Relaxed point defects in PdMo13S26 (R3)

Each is one defect in a periodic cell, named by the atoms that it adds and removes. Nearby atoms may have rearranged, and its site needn't be the most stable one. Unless it was free, the lattice is the bulk crystal's, which may come from another functional.

One S vacancy (Mo26Pd2S51), relaxed in r2SCAN+rVV10:
79
Lattice="5.7379 9.9384 0 5.7379 -9.9384 0 5.7379 3.3128 -13.0071" pbc="T T T"
Mo 10.596 -3.567 -12.884
Mo 12.81 -1.283 -12.87
Mo 9.698 -0.514 -12.87
Mo 15.005 1.021 -12.884
Mo 11.919 1.797 -12.87
Mo 8.827 2.546 -12.884
Mo 5.738 3.313 -12.91
Mo 14.126 4.077 -12.888
Mo 11.032 4.843 -12.891
Mo 7.944 5.604 -12.888
Mo 13.242 7.133 -12.891
Mo 10.154 7.901 -12.891
Mo 12.358 10.195 -12.888
S 10.165 -5.364 -11.334
S 12.361 -3.066 -11.326
S 9.264 -2.304 -11.326
S 11.476 0 -11.326
S 8.378 0.767 -11.326
S 13.689 2.299 -11.326
S 10.587 3.068 -11.326
S 7.486 3.817 -11.334
S 12.799 5.35 -11.337
S 9.71 6.118 -11.337
S 11.919 8.409 -11.337
S 8.839 9.175 -11.326
S 11.039 11.486 -11.334
Pd 5.738 3.313 -8.582
S 8.433 -5.867 -8.152
S 10.603 -3.618 -8.157
S 12.805 -1.277 -8.174
S 9.705 -0.513 -8.174
S 6.602 0.299 -8.152
S 11.917 1.79 -8.174
S 8.779 2.565 -8.157
S 7.916 5.568 -8.152
S 9.308 10.991 -8.157
S 7.476 -2.813 -8.105
S 11.039 4.87 -8.105
S 10.174 7.881 -8.105
Mo 8.852 -4.094 -6.595
Mo 11.034 -1.788 -6.621
Mo 7.949 -0.997 -6.606
Mo 4.858 -0.226 -6.595
Mo 13.245 0.511 -6.621
Mo 10.148 1.276 -6.621
Mo 7.052 2.046 -6.591
Mo 3.983 2.808 -6.591
Mo 12.376 3.553 -6.606
Mo 9.242 4.32 -6.595
Mo 6.178 5.085 -6.591
Mo 8.365 7.383 -6.606
Mo 11.476 6.626 -6.515
S 9.724 -0.499 -5.063
S 11.92 1.767 -5.063
S 5.738 3.313 -5.066
S 7.046 8.67 -5.063
S 8.397 -5.875 -5.035
S 10.619 -3.569 -5.041
S 7.616 -2.767 -5.005
S 4.326 -1.959 -5.005
S 6.627 0.271 -5.035
S 3.519 1.043 -5.041
S 8.813 2.526 -5.041
S 11.01 4.726 -5.005
S 7.927 5.603 -5.035
Pd 5.738 -3.313 -3.67
S 6.624 -6.366 -1.432
S 8.823 -4.078 -1.432
S 5.738 -3.313 -1.399
S 2.651 -2.554 -1.432
S 7.939 -1.019 -1.432
S 4.858 -0.259 -1.432
S 1.774 0.508 -1.444
S 10.149 1.282 -1.444
S 7.062 2.037 -1.44
S 3.971 2.804 -1.44
S 9.271 4.337 -1.432
S 6.181 5.097 -1.44
S 5.291 8.148 -1.444
